Relaxed crystal structures

CuMnTeO6 (Pc), relaxed in r2SCAN+U:
{"group": "Pn", "cell": {"a": 4.562, "b": 4.561, "c": 8.96, "beta": 91.3}, "sites": [["Cu", "2a", 0, 0.2508, 0], ["Mn", "2a", -0.0011, 0.24, 0.3313], ["Te", "2a", 0.0003, 0.2607, 0.6671], ["O", "2a", 0.1851, 0.4365, 0.4968], ["O", "2a", 0.8147, 0.0634, 0.4981], ["O", "2a", 0.2051, 0.4687, 0.8235], ["O", "2a", 0.8038, 0.0628, 0.8281], ["O", "2a", 0.197, 0.4365, 0.1703], ["O", "2a", 0.8005, 0.0353, 0.1766]]}

CuCrTeO6 (P21), relaxed in r2SCAN+U:
{"group": "P2_1", "cell": {"a": 4.558, "b": 4.547, "c": 9.131, "beta": 91.66}, "sites": [["Cu", "2a", 0.7576, 0, 0.7593], ["Cr", "2a", 0.7474, 0.9839, 0.0689], ["Te", "2a", 0.7475, 0.0096, 0.4066], ["O", "2a", 0.9374, 0.191, 0.2509], ["O", "2a", 0.5589, 0.8013, 0.2534], ["O", "2a", 0.9446, 0.2174, 0.5681], ["O", "2a", 0.561, 0.8112, 0.5766], ["O", "2a", 0.9517, 0.1861, 0.9225], ["O", "2a", 0.5395, 0.7652, 0.9284]]}
